Relaxed surfaces of InAlS2 (P3m1)

Miller indices refer to the conventional cell with roughly a = 3.6 Å, c = 8.8 Å. A slab's termination, or an adsorbate's site, needn't be the most stable one. Unless it was free, the lattice is the bulk crystal's, which may come from another functional.

A (0001) slab (2 Al, 2 In and 4 S atoms), relaxed in r2SCAN+rVV10 with the first 4 atoms held:
8
Lattice="3.6828 0 0 -1.8414 3.1894 0 0 0 28.0634" pbc="T T F"
Al 0 2.126 11.035
S 0 0 11.982
In 0 0 16.082
S 0 2.126 17.777
In 0 0 7.169
S 0 2.126 8.869
Al 0 2.126 19.943
S 0 0 20.896

A (11-20) slab (7 Al, 7 In and 14 S atoms), relaxed in r2SCAN+rVV10 with the first 12 atoms held:
28
Lattice="6.3789 0 0 0 8.9118 0 0 0 25.3885" pbc="T T F"
In 0 0.067 10.853
S 2.126 1.762 10.853
Al 2.126 3.932 10.853
S 0 4.879 10.853
In 3.189 0.067 12.694
S 5.316 1.762 12.694
Al 5.316 3.932 12.694
S 3.189 4.879 12.694
In 0 0.067 14.536
S 2.126 1.762 14.536
Al 2.126 3.932 14.536
S 0 4.879 14.536
In 5.904 1.961 5.962
S 2.468 2.11 6.488
S 6.365 4.826 7.239
Al 1.912 3.835 7.563
In 3.018 0.305 8.572
S 5.444 1.705 8.779
Al 5.357 3.884 9.012
S 3.231 4.882 9.081
S 3.231 4.882 16.307
Al 5.357 3.884 16.377
S 5.444 1.705 16.61
In 3.018 0.305 16.817
Al 1.912 3.835 17.825
S 6.365 4.826 18.15
S 2.468 2.11 18.901
In 5.904 1.961 19.426

A (10-13) slab (7 Al, 7 In and 14 S atoms), relaxed in r2SCAN+rVV10 with the first 15 atoms held:
28
Lattice="3.6828 0 0 1.8414 13.0757 0 0 0 30.9356" pbc="T T F"
In 1.841 8.454 11.518
S 1.841 0.991 12.865
Al 1.841 12.644 12.897
S 3.683 8.831 13.483
In 3.683 6.12 13.691
S 1.841 11.733 15.039
Al 3.683 10.31 15.07
S 1.841 6.497 15.656
In 1.841 3.786 15.865
Al 1.841 7.976 17.244
S 3.683 9.399 17.212
S 3.683 4.163 17.83
In 3.683 1.452 18.039
Al 3.683 5.642 19.418
S 1.841 7.065 19.386
In 3.683 2.731 7.951
S 1.841 0.918 9.001
In 3.683 11.277 9.162
Al 1.841 2.158 10.84
S 3.683 3.45 10.892
S 1.841 11.197 11.266
S 1.841 1.78 20.348
In 3.683 11.802 20.303
S 3.683 4.914 21.612
Al 1.841 3.537 21.706
Al 3.683 1.15 22.295
S 1.841 12.082 22.29
S 1.841 2.194 23.502

A (10-12) slab (6 Al, 6 In and 12 S atoms), relaxed in r2SCAN+rVV10 with the first 12 atoms held:
24
Lattice="3.6828 0 0 0 10.9595 0 0 0 30.4217" pbc="T T F"
S 0 9.917 11.615
In 0 7.301 12.357
S 1.841 2.111 12.564
Al 0 0.722 12.878
S 1.841 8.061 14.208
In 1.841 5.445 14.951
S 0 0.255 15.158
Al 1.841 9.825 15.471
S 0 6.205 16.802
In 0 3.589 17.544
S 1.841 9.358 17.751
Al 0 7.969 18.065
In 0 2.688 7.375
S 1.841 1.151 8.807
In 1.841 9.505 9.541
S 0 4.042 10.068
Al 1.841 2.777 10.319
S 1.841 4.389 19.753
In 1.841 1.388 20.321
S 0 7.712 20.368
Al 1.841 6.381 20.739
Al 0 4.159 21.778
S 0 2.055 22.204
S 1.841 5.417 22.762
